Relaxed crystal structures

Sc6Co2Ru (Immm), relaxed in r2SCAN:
{"group": "Immm", "cell": {"a": 8.7, "b": 8.828, "c": 8.796}, "sites": [["Sc", "8l", 0, 0.1948, 0.1712], ["Sc", "8m", 0.3101, 0, 0.2647], ["Sc", "8n", 0.3231, 0.2552, 0], ["Co", "4e", 0.1542, 0, 0], ["Co", "4i", 0, 0, 0.3798], ["Ru", "2b", 0, 0.5, 0.5], ["Ru", "2d", 0.5, 0, 0.5]]}

CoRu2S4 (R3m), relaxed in r2SCAN:
{"group": "R3m", "cell": {"a": 6.701, "c": 17.62}, "sites": [["Co", "3a", 0, 0, 0], ["Co", "3a", 0, 0, 0.2461], ["Ru", "3a", 0, 0, 0.6083], ["Ru", "9b", 0.1904, 0.8096, 0.4522], ["S", "3a", 0, 0, 0.3801], ["S", "3a", 0, 0, 0.8753], ["S", "9b", 0.1525, 0.8475, 0.6931], ["S", "9b", 0.1748, 0.8252, 0.1902]]}

GdCoRu (Imma), relaxed in r2SCAN:
{"group": "Imma", "cell": {"a": 5.443, "b": 5.275, "c": 7.087}, "sites": [["Gd", "4e", 0, 0.25, 0.6248], ["Co", "4a", 0, 0, 0], ["Ru", "4c", 0.25, 0.25, 0.25]]}

Sc4CoRu (I422), relaxed in r2SCAN:
{"group": "I422", "cell": {"a": 6.317, "c": 5.777}, "sites": [["Sc", "8j", 0.1792, 0.6792, 0.25], ["Co", "2a", 0, 0, 0], ["Ru", "2b", 0, 0, 0.5]]}

CoRuF6 (R-3), relaxed in r2SCAN:
{"group": "R-3", "cell": {"a": 4.988, "c": 13.802}, "sites": [["Co", "3a", 0, 0, 0], ["Ru", "3b", 0, 0, 0.5], ["F", "18f", 0.008, 0.3667, 0.2492]]}
